Relaxed crystal structures

MnAl7W8O32 (Cm), relaxed in r2SCAN+U:
{"group": "Cm", "cell": {"a": 9.128, "b": 11.567, "c": 9.116, "beta": 92.08}, "sites": [["Mn", "2a", 0, 0, 0], ["Al", "2a", 0.0074, 0, 0.4771], ["Al", "2a", 0.4967, 0, 0.9987], ["Al", "2a", 0.5071, 0, 0.4798], ["Al", "4b", 0.0074, 0.2536, 0.9782], ["Al", "4b", 0.4977, 0.2497, 0.498], ["W", "4b", 0.2516, 0.1179, 0.7374], ["W", "4b", 0.2522, 0.3642, 0.2396], ["W", "4b", 0.2526, 0.3868, 0.7378], ["W", "4b", 0.2536, 0.1355, 0.2392], ["O", "2a", 0.1438, 0, 0.8506], ["O", "2a", 0.1518, 0, 0.3332], ["O", "2a", 0.3508, 0, 0.141], ["O", "2a", 0.3611, 0, 0.6254], ["O", "2a", 0.6421, 0, 0.8529], ["O", "2a", 0.6532, 0, 0.3373], ["O", "2a", 0.8509, 0, 0.1445], ["O", "2a", 0.8629, 0, 0.6224], ["O", "4b", 0.1, 0.122, 0.5873], ["O", "4b", 0.1005, 0.3766, 0.5884], ["O", "4b", 0.1016, 0.3749, 0.088], ["O", "4b", 0.1067, 0.1384, 0.0891], ["O", "4b", 0.1433, 0.2505, 0.3548], ["O", "4b", 0.151, 0.2505, 0.8333], ["O", "4b", 0.3503, 0.2491, 0.638], ["O", "4b", 0.3651, 0.2507, 0.1263], ["O", "4b", 0.4009, 0.3674, 0.8835], ["O", "4b", 0.4026, 0.1216, 0.8893], ["O", "4b", 0.4044, 0.373, 0.3887], ["O", "4b", 0.4049, 0.1273, 0.3899]]}

Al7W8TcO32 (Cm), relaxed in r2SCANh:
{"group": "Cm", "cell": {"a": 9.155, "b": 11.44, "c": 9.143, "beta": 92.33}, "sites": [["Al", "2a", 0, 0, 0], ["Al", "2a", 0.012, 0, 0.4792], ["Al", "2a", 0.4999, 0, 0.9986], ["Al", "4b", 0.0111, 0.2528, 0.9772], ["Al", "4b", 0.4997, 0.2554, 0.502], ["W", "4b", 0.2531, 0.1116, 0.7425], ["W", "4b", 0.2527, 0.1364, 0.2355], ["W", "4b", 0.258, 0.3629, 0.2364], ["W", "4b", 0.259, 0.3853, 0.7431], ["Tc", "2a", 0.5094, 0, 0.4807], ["O", "2a", 0.141, 0, 0.8585], ["O", "2a", 0.1585, 0, 0.3363], ["O", "2a", 0.3571, 0, 0.1453], ["O", "2a", 0.3643, 0, 0.6269], ["O", "2a", 0.6451, 0, 0.8531], ["O", "2a", 0.6623, 0, 0.3308], ["O", "2a", 0.8573, 0, 0.1396], ["O", "2a", 0.8629, 0, 0.6233], ["O", "4b", 0.1027, 0.1213, 0.5882], ["O", "4b", 0.1039, 0.1279, 0.0888], ["O", "4b", 0.1059, 0.3697, 0.5914], ["O", "4b", 0.1064, 0.3739, 0.0888], ["O", "4b", 0.146, 0.2506, 0.3519], ["O", "4b", 0.1558, 0.2503, 0.839], ["O", "4b", 0.3549, 0.2497, 0.644], ["O", "4b", 0.3675, 0.2491, 0.1234], ["O", "4b", 0.405, 0.1357, 0.3882], ["O", "4b", 0.4074, 0.122, 0.892], ["O", "4b", 0.4075, 0.3744, 0.3875], ["O", "4b", 0.4071, 0.3765, 0.8907]]}

CuAl8W7O32 (C2), relaxed in r2SCAN+U:
{"group": "C2", "cell": {"a": 9.115, "b": 11.562, "c": 9.104, "beta": 92.72}, "sites": [["Cu", "2a", 0, 0, 0], ["Al", "4c", 0.2387, 0.8801, 0.2547], ["Al", "4c", 0.246, 0.3754, 0.258], ["Al", "4c", 0.2488, 0.1226, 0.24], ["Al", "4c", 0.2489, 0.1276, 0.7528], ["W", "2a", 0, 0.2375, 0], ["W", "2a", 0, 0.4996, 0], ["W", "2a", 0, 0.7684, 0], ["W", "2b", 0, 0.0117, 0.5], ["W", "2b", 0, 0.2429, 0.5], ["W", "2b", 0, 0.5102, 0.5], ["W", "2b", 0, 0.7424, 0.5], ["O", "4c", 0.0951, 0.3786, 0.9012], ["O", "4c", 0.0965, 0.6252, 0.9036], ["O", "4c", 0.0991, 0.8764, 0.4039], ["O", "4c", 0.1008, 0.377, 0.4018], ["O", "4c", 0.1066, 0.1397, 0.8936], ["O", "4c", 0.1071, 0.863, 0.8901], ["O", "4c", 0.111, 0.1275, 0.3887], ["O", "4c", 0.1113, 0.6258, 0.3887], ["O", "4c", 0.1498, 0.0027, 0.6536], ["O", "4c", 0.1496, 0.5021, 0.6532], ["O", "4c", 0.1512, 0.2538, 0.151], ["O", "4c", 0.1514, 0.7515, 0.1517], ["O", "4c", 0.152, 0.2538, 0.6515], ["O", "4c", 0.1516, 0.7471, 0.6522], ["O", "4c", 0.1552, 0.0001, 0.15], ["O", "4c", 0.1546, 0.5007, 0.1507]]}

CoAl7W8O32 (Cm), relaxed in r2SCAN+U:
{"group": "Cm", "cell": {"a": 9.123, "b": 11.454, "c": 9.111, "beta": 92.28}, "sites": [["Co", "2a", 0, 0, 0], ["Al", "2a", 0.0089, 0, 0.4823], ["Al", "2a", 0.4981, 0, 0.0044], ["Al", "2a", 0.5083, 0, 0.4823], ["Al", "4b", 0.0087, 0.2498, 0.9832], ["Al", "4b", 0.4981, 0.25, 0.5034], ["W", "4b", 0.2529, 0.1146, 0.744], ["W", "4b", 0.2532, 0.1361, 0.2433], ["W", "4b", 0.2532, 0.3862, 0.7429], ["W", "4b", 0.2541, 0.3644, 0.2427], ["O", "2a", 0.1427, 0, 0.8575], ["O", "2a", 0.1538, 0, 0.3404], ["O", "2a", 0.353, 0, 0.1462], ["O", "2a", 0.3636, 0, 0.6293], ["O", "2a", 0.643, 0, 0.8587], ["O", "2a", 0.6539, 0, 0.3406], ["O", "2a", 0.852, 0, 0.1466], ["O", "2a", 0.8647, 0, 0.6283], ["O", "4b", 0.1021, 0.123, 0.5928], ["O", "4b", 0.1019, 0.3725, 0.0926], ["O", "4b", 0.1019, 0.3774, 0.5929], ["O", "4b", 0.1027, 0.128, 0.0927], ["O", "4b", 0.1428, 0.2503, 0.3585], ["O", "4b", 0.1539, 0.2502, 0.8407], ["O", "4b", 0.3531, 0.2498, 0.6462], ["O", "4b", 0.3648, 0.2499, 0.1284], ["O", "4b", 0.4048, 0.1228, 0.894], ["O", "4b", 0.4047, 0.127, 0.3941], ["O", "4b", 0.405, 0.3726, 0.3942], ["O", "4b", 0.405, 0.376, 0.8933]]}

Al7W8MoO32 (Cm), relaxed in r2SCAN+U:
{"group": "Cm", "cell": {"a": 9.127, "b": 11.731, "c": 9.127, "beta": 92.09}, "sites": [["Al", "2a", 0, 0, 0], ["Al", "2a", 0.0078, 0, 0.485], ["Al", "2a", 0.493, 0, 0.0058], ["Al", "4b", 0.004, 0.2517, 0.9876], ["Al", "4b", 0.4958, 0.2562, 0.5034], ["W", "4b", 0.2472, 0.1262, 0.7499], ["W", "4b", 0.2482, 0.135, 0.243], ["W", "4b", 0.2514, 0.3885, 0.7472], ["W", "4b", 0.2532, 0.3662, 0.2412], ["Mo", "2a", 0.5006, 0, 0.4904], ["O", "2a", 0.1436, 0, 0.8543], ["O", "2a", 0.1535, 0, 0.3426], ["O", "2a", 0.3471, 0, 0.6485], ["O", "2a", 0.3515, 0, 0.1523], ["O", "2a", 0.6374, 0, 0.8594], ["O", "2a", 0.6597, 0, 0.3343], ["O", "2a", 0.8529, 0, 0.1425], ["O", "2a", 0.8592, 0, 0.6284], ["O", "4b", 0.099, 0.1223, 0.5941], ["O", "4b", 0.099, 0.1276, 0.0916], ["O", "4b", 0.0989, 0.3742, 0.0944], ["O", "4b", 0.1008, 0.3641, 0.6007], ["O", "4b", 0.1399, 0.2524, 0.3545], ["O", "4b", 0.15, 0.2558, 0.8482], ["O", "4b", 0.3512, 0.2545, 0.6503], ["O", "4b", 0.3601, 0.25, 0.1298], ["O", "4b", 0.3952, 0.1408, 0.3955], ["O", "4b", 0.3998, 0.1232, 0.8995], ["O", "4b", 0.4029, 0.3766, 0.8944], ["O", "4b", 0.404, 0.3756, 0.3934]]}

Al7W8ReO32 (P1), relaxed in r2SCAN+U:
{"group": "P1", "cell": {"a": 7.429, "b": 9.122, "c": 7.428, "alpha": 88.89, "beta": 104.21, "gamma": 88.87}, "sites": [["Re", "1a", 0.0013, 0.2551, 0.4983], ["Al", "1a", 0.9936, 0.7393, 0.4927], ["Al", "1a", 0.7551, 0.7522, 0.7503], ["Al", "1a", 0.739, 0.2416, 0.7488], ["Al", "1a", 0.5071, 0.261, 0.0059], ["Al", "1a", 0.5039, 0.7422, 0.9996], ["Al", "1a", 0.2542, 0.7577, 0.2579], ["Al", "1a", 0.2565, 0.2461, 0.2431], ["W", "1a", 0.6222, -0.0042, 0.3719], ["W", "1a", 0.8744, -0.0034, 0.1199], ["W", "1a", 0.3815, 0.504, 0.6255], ["W", "1a", 0.6202, 0.5038, 0.3715], ["W", "1a", 0.1421, -0.0041, 0.8656], ["W", "1a", 0.3652, -0.0039, 0.6424], ["W", "1a", 0.8893, 0.503, 0.1057], ["W", "1a", 0.1123, 0.5028, 0.892], ["O", "1a", 0.1502, 0.4049, 0.6565], ["O", "1a", 0.8553, 0.5959, 0.348], ["O", "1a", 0.8503, 0.1017, 0.3493], ["O", "1a", 0.1362, 0.8872, 0.6363], ["O", "1a", 0.7751, 0.8464, 0.5219], ["O", "1a", 0.2305, 0.1481, 0.4688], ["O", "1a", 0.9679, 0.1458, 0.7258], ["O", "1a", 0.024, 0.8492, 0.2767], ["O", "1a", 0.905, 0.8995, 0.8918], ["O", "1a", 0.5947, 0.0964, 0.6036], ["O", "1a", 0.6069, 0.6102, 0.6041], ["O", "1a", 0.8879, 0.3842, 0.8847], ["O", "1a", 0.5265, 0.35, 0.7768], ["O", "1a", 0.9728, 0.6497, 0.7229], ["O", "1a", 0.7238, 0.6571, 0.9647], ["O", "1a", 0.765, 0.3462, 0.5299], ["O", "1a", 0.6545, 0.4017, 0.1476], ["O", "1a", 0.3496, 0.6024, 0.8558], ["O", "1a", 0.3581, 0.1175, 0.8582], ["O", "1a", 0.6438, 0.8921, 0.1421], ["O", "1a", 0.2825, 0.8517, 0.0256], ["O", "1a", 0.7205, 0.1494, 0.9747], ["O", "1a", 0.4778, 0.1517, 0.2215], ["O", "1a", 0.5247, 0.8503, 0.7766], ["O", "1a", 0.3935, 0.9007, 0.4037], ["O", "1a", 0.1062, 0.0968, 0.0942], ["O", "1a", 0.115, 0.6196, 0.1134], ["O", "1a", 0.397, 0.3933, 0.3959], ["O", "1a", 0.0413, 0.3452, 0.267], ["O", "1a", 0.4739, 0.6559, 0.2267], ["O", "1a", 0.2251, 0.6521, 0.4745], ["O", "1a", 0.279, 0.3523, 0.0286]]}

FeAl7W8O32 (Cm), relaxed in r2SCAN+U:
{"group": "Cm", "cell": {"a": 9.155, "b": 11.5, "c": 9.144, "beta": 92.39}, "sites": [["Fe", "2a", 0, 0, 0], ["Al", "2a", 0.0104, 0, 0.4746], ["Al", "2a", 0.5, 0, 0.9961], ["Al", "2a", 0.5114, 0, 0.4757], ["Al", "4b", 0.0003, 0.2494, 0.4965], ["Al", "4b", 0.0112, 0.2525, 0.9743], ["W", "4b", 0.2536, 0.3633, 0.2378], ["W", "4b", 0.255, 0.3861, 0.7347], ["W", "4b", 0.2568, 0.1144, 0.7333], ["W", "4b", 0.2571, 0.1358, 0.2371], ["O", "2a", 0.1483, 0, 0.8466], ["O", "2a", 0.1548, 0, 0.3308], ["O", "2a", 0.3542, 0, 0.1381], ["O", "2a", 0.3676, 0, 0.6195], ["O", "2a", 0.6455, 0, 0.8506], ["O", "2a", 0.6547, 0, 0.3347], ["O", "2a", 0.8494, 0, 0.1446], ["O", "2a", 0.8662, 0, 0.6207], ["O", "4b", 0.1043, 0.122, 0.584], ["O", "4b", 0.1037, 0.374, 0.0857], ["O", "4b", 0.104, 0.3765, 0.5849], ["O", "4b", 0.1079, 0.1353, 0.0861], ["O", "4b", 0.1448, 0.2494, 0.3518], ["O", "4b", 0.1557, 0.2495, 0.8306], ["O", "4b", 0.3545, 0.2499, 0.6364], ["O", "4b", 0.3667, 0.2511, 0.1228], ["O", "4b", 0.4051, 0.3706, 0.8826], ["O", "4b", 0.4062, 0.3731, 0.3867], ["O", "4b", 0.4072, 0.122, 0.8856], ["O", "4b", 0.4077, 0.1276, 0.3869]]}

NiAl8W7O32 (C2), relaxed in r2SCAN+U:
{"group": "C2", "cell": {"a": 9.075, "b": 11.688, "c": 9.066, "beta": 91.96}, "sites": [["Ni", "2a", 0, 0, 0], ["Al", "4c", 0.2462, 0.1267, 0.7569], ["Al", "4c", 0.2465, 0.3752, 0.2525], ["Al", "4c", 0.2484, 0.1216, 0.2393], ["Al", "4c", 0.2494, 0.8797, 0.2422], ["W", "2a", 0, 0.2401, 0], ["W", "2a", 0, 0.5021, 0], ["W", "2a", 0, 0.7663, 0], ["W", "2b", 0, 0.2551, 0.5], ["W", "2b", 0, 0.5153, 0.5], ["W", "2b", 0, 0.7383, 0.5], ["W", "2b", 0, 0.9992, 0.5], ["O", "4c", 0.0964, 0.6326, 0.9006], ["O", "4c", 0.0966, 0.3698, 0.9], ["O", "4c", 0.1004, 0.8768, 0.4027], ["O", "4c", 0.1019, 0.3817, 0.4011], ["O", "4c", 0.1027, 0.1191, 0.4007], ["O", "4c", 0.1049, 0.135, 0.8973], ["O", "4c", 0.106, 0.8661, 0.8918], ["O", "4c", 0.1132, 0.6263, 0.387], ["O", "4c", 0.1467, 0.502, 0.6519], ["O", "4c", 0.1494, 0.0004, 0.6547], ["O", "4c", 0.1504, 0.2506, 0.1562], ["O", "4c", 0.1499, 0.2518, 0.6517], ["O", "4c", 0.1526, 0.7482, 0.6479], ["O", "4c", 0.153, 0.752, 0.1517], ["O", "4c", 0.1539, 0.5001, 0.1496], ["O", "4c", 0.1597, 0, 0.1534]]}
